Relaxed surfaces of FeGa2Al (P-421m)

Miller indices refer to the conventional cell with roughly a = 6.2 Å, c = 6.5 Å. A slab's termination, or an adsorbate's site, needn't be the most stable one. Unless it was free, the lattice is the bulk crystal's, which may come from another functional.

A (111) slab (12 Al, 12 Fe and 24 Ga atoms), relaxed in r2SCAN with the first 16 atoms held:
48
Lattice="8.7392 0 0 4.3696 7.8005 0 0 0 24.324" pbc="T T F"
Al 9.552 6.949 10.69
Al 12.295 6.949 10.69
Fe 10.924 4.935 10.978
Ga 2.185 2.6 11.385
Fe 0.818 0.567 11.649
Fe 3.552 0.567 11.649
Ga 4.37 4.483 11.66
Ga 8.739 4.483 11.66
Al 6.554 6.351 11.941
Fe 6.554 4.019 12.333
Ga 5.197 1.98 12.605
Ga 7.912 1.98 12.605
Al 10.924 5.44 13.289
Ga 4.37 7.138 13.455
Ga 8.739 7.138 13.455
Ga 2.185 1.079 13.634
Al 3.639 1.695 7.316
Al 9.469 1.695 7.316
Fe 6.554 7.592 7.367
Ga 6.554 5.163 7.528
Ga 4.309 6.871 7.803
Ga 8.8 6.871 7.803
Al 6.554 0.85 8.028
Fe 5.444 2.999 8.163
Fe 7.665 2.999 8.163
Ga 3.587 4.413 8.844
Ga 9.521 4.413 8.844
Fe 10.924 6.434 8.753
Al 2.185 0.127 9.655
Ga 4.474 1.765 9.894
Ga 8.635 1.765 9.894
Ga 6.554 3.652 10.11
Al 5.158 4.483 14.303
Al 7.951 4.483 14.303
Fe 6.554 2.5 14.656
Ga 6.554 0.154 15.138
Fe 3.529 5.918 15.258
Fe 9.58 5.918 15.258
Al 2.185 3.8 15.487
Ga 4.404 2.103 15.568
Ga 8.704 2.103 15.568
Fe 2.185 1.418 15.914
Ga 5.16 7.363 16.07
Ga 7.949 7.363 16.07
Al 6.554 3.497 16.784
Ga 4.407 4.72 17.129
Ga 8.702 4.72 17.129
Ga 10.924 5.856 17.346

A (100) slab (16 Al, 16 Fe and 32 Ga atoms), relaxed in r2SCAN:
64
Lattice="6.4618 0 0 0 12.3591 0 0 0 26.4991" pbc="T T F"
Ga 5.693 3.268 7.126
Ga 5.694 9.447 7.128
Al 0.062 0.83 8.013
Al 0.061 7.009 8.012
Ga 3.222 0.81 8.068
Fe 4.905 5.295 8.062
Ga 3.223 6.991 8.067
Fe 4.905 11.474 8.062
Ga 3.159 3.956 8.881
Ga 3.157 10.134 8.878
Fe 1.626 2.109 9.225
Fe 1.626 8.288 9.223
Al 0.206 4.191 9.271
Al 0.208 10.371 9.271
Ga 4.887 0.015 10.157
Ga 4.886 6.195 10.157
Ga 1.701 0.026 10.28
Ga 1.7 6.206 10.279
Al 0.125 2.137 11.127
Ga 3.237 2.195 11.084
Fe 1.666 4.052 11.131
Al 0.126 8.316 11.127
Ga 3.237 8.375 11.083
Fe 1.666 10.231 11.132
Fe 4.905 0.969 12.284
Ga 3.379 5.208 12.295
Al 6.406 5.2 12.285
Fe 4.905 7.149 12.284
Ga 3.379 11.388 12.295
Al 6.406 11.38 12.286
Ga 1.662 3.09 13.249
Ga 4.897 3.09 13.25
Ga 1.662 9.269 13.25
Ga 4.897 9.269 13.249
Ga 3.379 0.972 14.204
Al 6.406 0.979 14.213
Fe 4.905 5.21 14.215
Ga 3.379 7.151 14.204
Al 6.406 7.159 14.214
Fe 4.905 11.39 14.215
Fe 1.666 2.128 15.367
Al 0.126 4.043 15.372
Ga 3.237 3.984 15.416
Fe 1.666 8.307 15.368
Al 0.125 10.222 15.372
Ga 3.237 10.164 15.415
Ga 1.7 6.153 16.22
Ga 1.701 12.333 16.219
Ga 4.886 6.164 16.342
Ga 4.887 12.344 16.342
Al 0.208 1.988 17.228
Al 0.206 8.168 17.228
Fe 1.626 4.071 17.276
Fe 1.626 10.25 17.274
Ga 3.157 2.225 17.621
Ga 3.159 8.403 17.618
Fe 4.905 0.885 18.437
Ga 3.223 5.368 18.432
Fe 4.905 7.064 18.437
Ga 3.222 11.549 18.431
Al 0.061 5.35 18.487
Al 0.062 11.529 18.486
Ga 5.694 2.912 19.371
Ga 5.693 9.091 19.373

A (111) slab (12 Al, 12 Fe and 24 Ga atoms), relaxed in r2SCAN with the first 16 atoms held:
48
Lattice="8.7392 0 0 4.3696 7.8005 0 0 0 24.3153" pbc="T T F"
Al 6.554 2.535 10.69
Ga 4.37 4.233 10.856
Ga 8.739 4.233 10.856
Ga 10.924 5.974 11.035
Al 3.556 1.596 11.71
Al 9.552 1.596 11.71
Fe 6.554 7.383 11.999
Ga 6.554 5.048 12.406
Fe 5.187 3.015 12.67
Fe 7.921 3.015 12.67
Ga 4.37 6.931 12.68
Ga 8.739 6.931 12.68
Al 6.554 0.998 12.962
Fe 10.924 6.467 13.354
Ga 3.543 4.428 13.626
Ga 9.566 4.428 13.626
Al 10.924 5.447 7.064
Ga 4.412 6.688 7.197
Ga 8.697 6.688 7.197
Ga 2.185 0.074 7.508
Al 5.157 4.017 8.252
Al 7.952 4.017 8.252
Fe 6.554 2.172 8.417
Ga 4.323 1.535 8.789
Ga 8.786 1.535 8.789
Ga 10.924 7.608 8.803
Fe 3.54 5.462 9.063
Fe 9.569 5.462 9.063
Al 2.185 3.44 9.226
Fe 2.185 1.096 9.682
Ga 5.161 6.9 10.024
Ga 7.947 6.9 10.024
Al 6.554 7.782 14.209
Ga 4.262 1.807 14.416
Ga 8.847 1.807 14.416
Ga 6.554 3.472 14.674
Al 9.516 6.961 15.423
Al 12.331 6.961 15.423
Fe 10.924 4.945 15.596
Fe 1.079 0.591 16.161
Fe 3.291 0.591 16.161
Ga 2.185 2.754 16.391
Ga 4.323 4.556 16.557
Ga 8.786 4.556 16.557
Al 6.554 6.223 16.728
Ga 5.099 1.857 17.009
Ga 8.009 1.857 17.009
Fe 6.554 3.776 16.966

A (001) slab (8 Al, 8 Fe and 16 Ga atoms), relaxed in r2SCAN with the first 16 atoms held:
32
Lattice="6.1795 0 0 0 6.1795 0 0 0 25.5271" pbc="T T F"
Al 2.12 0.97 10.283
Al 4.06 5.21 10.283
Al 5.21 2.12 10.489
Al 0.97 4.06 10.489
Ga 0 0 11.988
Fe 0.967 2.123 11.995
Ga 3.09 3.09 11.988
Fe 5.213 4.056 11.995
Ga 5.219 2.13 13.532
Ga 0.96 4.05 13.532
Ga 2.13 0.96 13.702
Ga 4.05 5.219 13.702
Ga 0 0 15.245
Fe 4.056 0.967 15.238
Ga 3.09 3.09 15.245
Fe 2.123 5.213 15.238
Ga 2.045 1.045 7.312
Ga 4.135 5.135 7.312
Ga 5.354 2.264 7.418
Ga 0.826 3.915 7.418
Ga 0 0 8.741
Fe 4.044 0.955 8.744
Ga 3.09 3.09 8.741
Fe 2.135 5.225 8.744
Al 2.115 0.975 16.834
Al 4.064 5.205 16.834
Al 5.161 2.071 16.921
Al 1.019 4.108 16.921
Fe 0.815 2.275 18.366
Fe 5.364 3.905 18.366
Ga 0 0 18.559
Ga 3.09 3.09 18.559

A (101) slab (12 Al, 12 Fe and 24 Ga atoms), relaxed in r2SCAN with the first 16 atoms held:
48
Lattice="6.1795 0 0 0 8.941 0 0 0 26.4947" pbc="T T F"
Fe 4.056 2.23 11.536
Fe 5.213 6.71 11.544
Ga 5.219 4.268 11.875
Al 4.06 8.744 11.894
Ga 0 1.557 12.23
Ga 3.09 6.047 12.248
Ga 2.13 3.336 12.603
Al 0.97 7.801 12.583
Fe 2.123 0.894 12.933
Fe 0.967 5.373 12.942
Ga 4.05 2.009 13.99
Al 5.21 6.46 13.985
Ga 0 3.911 14.481
Ga 3.09 8.363 14.463
Ga 0.96 1.324 14.953
Al 2.12 5.814 14.959
Ga 5.118 8.148 7.118
Al 4.155 3.678 7.212
Fe 5.335 1.583 7.371
Fe 3.928 6.075 7.363
Ga 3.032 1.148 7.548
Ga 0.046 5.583 7.505
Al 1.016 3.074 7.891
Ga 2.046 7.563 7.881
Fe 0.866 0.647 8.379
Fe 2.227 5.12 8.365
Al 5.136 1.734 9.591
Ga 4.112 6.238 9.598
Ga 3.05 3.624 9.935
Ga 0.042 8.115 9.967
Al 2.114 1.081 10.446
Ga 0.972 5.539 10.435
Fe 5.194 2.439 15.991
Fe 4.051 6.888 15.969
Ga 5.203 0.001 16.313
Al 4.105 4.513 16.313
Ga 3.019 1.927 16.653
Ga 6.171 6.193 16.858
Ga 2.016 7.973 16.867
Al 0.873 3.562 17.21
Fe 0.937 1.106 17.442
Fe 2.18 5.559 17.492
Al 5.056 2.077 18.437
Ga 4.053 7.038 18.4
Ga 3.272 4.006 18.847
Al 2.722 0.549 18.952
Ga 6.002 8.582 19.041
Ga 1.593 6.795 19.46

A (212) slab (20 Al, 20 Fe and 40 Ga atoms), relaxed in r2SCAN with the first 24 atoms held:
80
Lattice="8.941 0 0 -4.2709 13.1412 0 0 0 24.6236" pbc="T T F"
Fe 5.165 0.136 10.536
Al 1.79 3.403 10.474
Ga 4.268 10.006 10.593
Ga -0.759 2.659 11.27
Ga 1.557 9.224 11.253
Al -1.14 8.432 11.915
Ga 5.595 1.917 12.041
Fe 2.23 5.173 11.979
Ga 2.009 11.825 12.185
Al -0.197 5.292 12.317
Ga 6.047 6.324 12.32
Ga 3.336 7.347 12.328
Fe 5.373 8.556 12.251
Ga -0.578 12.888 12.303
Al 1.144 0.828 12.44
Fe 6.71 4.088 12.38
Fe 0.894 7.466 12.636
Al -2.481 10.732 12.574
Ga 4.268 4.194 12.693
Ga 1.557 3.412 13.353
Ga 3.911 9.989 13.37
Al 7.801 2.62 14.015
Ga 1.324 9.246 14.141
Fe -2.041 12.502 14.079
Ga 3.569 1.014 7.211
Al 3.963 3.74 7.844
Ga 1.365 4.753 7.806
Ga 0.755 0.441 7.879
Ga -1.21 5.944 7.896
Al 3.251 6.815 7.894
Fe 6.38 3.933 7.984
Ga 3.784 11.516 7.991
Fe 0.882 7.064 8.068
Ga 5.669 9.837 8.089
Fe 2.016 2.491 8.188
Al 1.087 12.532 8.249
Ga -0.416 2.803 8.467
Fe 5.246 5.709 8.528
Al 1.831 9.158 8.465
Ga -0.753 8.509 8.949
Ga 5.827 1.92 9.042
Fe 2.24 11.003 9.781
Al 3.114 1.117 9.882
Ga 5.603 7.649 9.878
Ga -2.869 12.123 10.147
Fe 0.697 1.24 10.195
Ga 6.359 4.506 10.199
Ga 3.684 5.443 10.212
Fe -2.239 9.847 10.21
Al -0.209 11.095 10.169
Ga 7.606 0.043 10.258
Al 1.167 6.619 10.317
Ga 1.995 6.018 14.303
Al 4.464 12.594 14.325
Fe 5.372 2.752 14.392
Ga -0.526 7.198 14.425
Al 5.773 8.164 14.432
Fe 2.463 11.408 14.445
Ga 5.998 0.487 14.452
Ga 3.317 1.503 14.536
Al 6.461 4.966 14.64
Fe 0.869 1.662 14.747
Ga -0.025 11.499 15.038
Ga -2.621 10.737 15.621
Ga 3.947 4.111 15.707
Ga 1.303 3.477 16.104
Al 3.648 9.763 16.114
Fe -2.076 6.869 16.151
Ga 1.595 0.028 16.351
Fe 1.301 10.007 16.387
Al 6.264 2.622 16.529
Ga 8.266 1.069 16.571
Fe 2.292 5.545 16.552
Fe 5.829 8.671 16.643
Al 4.369 6.735 16.658
Ga -0.002 5.859 16.782
Ga -0.732 9.029 16.849
Al 2.328 12.066 16.77
Ga 1.889 7.845 16.913
Ga 6.387 4.982 17.418

A (112) slab (16 Al, 16 Fe and 32 Ga atoms), relaxed in r2SCAN with the first 28 atoms held:
64
Lattice="8.7392 0 0 0 10.8687 0 0 0 24.1033" pbc="T T F"
Fe 2.185 7.384 10.062
Ga 0 1.281 10.533
Ga 4.37 1.281 10.533
Al 0.813 9.379 10.461
Al 3.556 9.379 10.461
Ga 5.197 4.056 10.612
Ga 7.912 4.056 10.612
Ga 0 6.731 10.554
Ga 4.37 6.731 10.554
Fe 6.554 6.069 11.035
Ga 2.185 2.864 11.282
Al 6.554 8.399 11.442
Fe 5.187 10.397 11.838
Fe 7.921 10.397 11.838
Ga 6.554 1.534 12.266
Al 2.185 7.091 12.409
Fe 6.554 3.871 12.66
Al 5.183 5.866 13.059
Al 7.926 5.866 13.059
Ga 0 8.636 13.131
Ga 4.37 8.636 13.131
Ga 0.827 0.543 13.21
Ga 3.543 0.543 13.21
Ga 0 3.217 13.152
Ga 4.37 3.217 13.152
Fe 2.185 2.556 13.632
Ga 6.554 10.219 13.88
Al 2.185 4.885 14.04
Al 2.185 3.723 7.402
Fe 6.554 0.132 7.525
Ga 6.554 8.721 7.573
Ga 0.106 10.239 7.606
Ga 4.263 10.239 7.606
Al 5.146 1.928 7.97
Al 7.963 1.928 7.97
Ga 4.463 4.967 7.983
Ga 8.646 4.967 7.983
Ga 0.826 7.52 8.014
Ga 3.544 7.52 8.014
Fe 2.185 9.519 8.418
Ga 6.554 6.463 8.573
Al 2.185 1.062 8.676
Fe 0.799 3.069 9.223
Fe 3.571 3.069 9.223
Ga 2.185 5.056 9.808
Al 6.554 10.625 9.818
Fe 0.808 6.874 14.451
Fe 3.561 6.874 14.451
Al 6.554 3.613 14.888
Ga 2.185 8.883 15.003
Fe 2.185 0.382 15.242
Al 0.76 2.308 15.645
Al 3.609 2.308 15.645
Ga 5.169 7.974 15.702
Ga 7.939 7.974 15.702
Ga 4.412 5.169 15.909
Ga 8.697 5.169 15.909
Ga 0.075 10.571 16.039
Ga 4.294 10.571 16.039
Fe 6.554 9.767 16.156
Ga 2.185 6.384 16.391
Al 6.554 1.212 16.601
Fe 5.457 3.319 16.876
Fe 7.652 3.319 16.876
